Relaxed structures: P63/mmc La(0001) on Fm-3m TaN(100)

5 cells of La(0001) on 6 of TaN(100), with [1-100] along [011]; the film is strained by −0.7% and −4.5% in the plane and +3.4% along its normal. The learned potential PET-MAD placed the film on the substrate, for up to three pairs of terminations. DFT then relaxed up to 6 Å on each side of the interface, with the rest of the substrate held and the rest of the film rigid, and the same atoms of each slab alone.

The interface (La20N36Ta36), relaxed in r2SCAN+rVV10:
92
Lattice="-6.2063 0 0 -3.1032 -9.3095 0 0 0 36" pbc="T T F"
N -6.484 -6.307 6.532
N -3.381 -6.307 6.532
N -6.484 -3.204 6.532
N -3.381 -3.204 6.532
N -3.381 -0.101 6.532
N -0.277 -0.101 6.532
Ta -8.037 -7.862 6.893
Ta -4.934 -7.862 6.893
Ta -4.934 -4.759 6.893
Ta -1.831 -4.759 6.893
Ta -4.934 -1.655 6.893
Ta -1.831 -1.655 6.893
Ta -6.444 -6.285 8.818
Ta -3.341 -6.285 8.818
Ta -6.444 -3.182 8.818
Ta -3.341 -3.182 8.818
Ta -3.341 -0.079 8.818
Ta -0.238 -0.079 8.818
N -7.995 -7.833 9.069
N -4.892 -7.833 9.069
N -4.892 -4.73 9.069
N -1.789 -4.73 9.069
N -4.892 -1.627 9.069
N -1.789 -1.627 9.069
N -6.507 -6.299 11.073
N -3.404 -6.299 11.073
N -6.507 -3.196 11.073
N -3.404 -3.196 11.073
N -3.404 -0.093 11.073
N -0.301 -0.093 11.073
Ta -8.05 -7.848 11.284
Ta -4.947 -7.848 11.284
Ta -4.947 -4.745 11.284
Ta -1.844 -4.745 11.284
Ta -4.947 -1.641 11.284
Ta -1.844 -1.641 11.284
Ta -6.273 -6.258 13.293
Ta -3.444 -6.204 13.272
Ta -3.156 -3.178 13.266
Ta -6.555 -3.138 13.302
Ta -0.059 -0.068 13.276
Ta -3.454 -0.007 13.287
N -4.828 -7.925 13.471
N -7.987 -7.645 13.487
N -4.878 -4.553 13.512
N -4.83 -1.746 13.466
N -1.777 -1.452 13.484
N -1.729 -4.827 13.555
N -6.443 -9.198 15.492
N -6.381 -6.322 15.537
N -3.358 -6.233 15.511
N -3.303 -3.18 15.503
N -6.414 -3.087 15.54
N -0.193 -0.203 15.486
Ta -4.763 -7.883 15.704
Ta -8.105 -7.833 15.682
Ta -4.859 -4.686 15.738
Ta -1.76 -4.742 15.749
Ta -4.753 -1.567 15.671
Ta -1.885 -1.54 15.688
Ta -3.318 -9.298 17.699
Ta -6.503 -6.143 17.733
Ta -6.522 -3.271 17.73
Ta -3.208 -3.26 17.741
Ta -3.294 -0.134 17.704
N -4.88 -7.708 17.841
Ta -3.225 -6.157 17.752
N -4.869 -1.7 17.809
N -7.926 -7.813 17.886
N -1.711 -1.617 17.907
N -4.868 -4.699 18.058
N -1.756 -4.715 18.32
La -4.821 -2.386 20.322
La -4.827 -7.043 20.35
La -7.913 -8.121 20.462
La -1.681 -1.338 20.487
La -1.817 -4.715 20.79
La -5.832 -4.844 23.628
La -5.971 -8.704 23.69
La -5.984 -0.886 23.75
La -2.89 -6.662 23.776
La -2.859 -2.917 23.777
La -4.037 -8.375 26.826
La -7.14 -6.513 26.826
La -4.037 -4.651 26.826
La -0.934 -2.789 26.826
La -4.037 -0.927 26.826
La -6.052 -8.367 29.645
La -2.949 -6.505 29.645
La -6.052 -4.643 29.645
La -2.949 -2.781 29.645
La -6.052 -0.919 29.645

The strained slab of P63/mmc La(0001) alone (La20), relaxed in r2SCAN+rVV10:
20
Lattice="-6.2063 0 0 -3.1032 -9.3095 0 0 0 22.4" pbc="T T F"
La -6.339 -6.971 6.64
La -3.167 -8.861 6.691
La -3.196 -5.12 6.712
La -6.317 -3.326 6.796
La -3.154 -1.466 6.792
La -5.331 -8.989 9.526
La -8.398 -7.139 9.546
La -5.271 -5.401 9.58
La -2.21 -3.537 9.637
La -5.345 -1.6 9.592
La -2.841 -8.39 12.836
La -5.945 -6.528 12.836
La -2.841 -4.667 12.836
La -5.945 -2.805 12.836
La -2.841 -0.943 12.836
La -4.857 -8.382 15.656
La -7.96 -6.521 15.656
La -4.857 -4.659 15.656
La -1.753 -2.797 15.656
La -4.857 -0.935 15.656
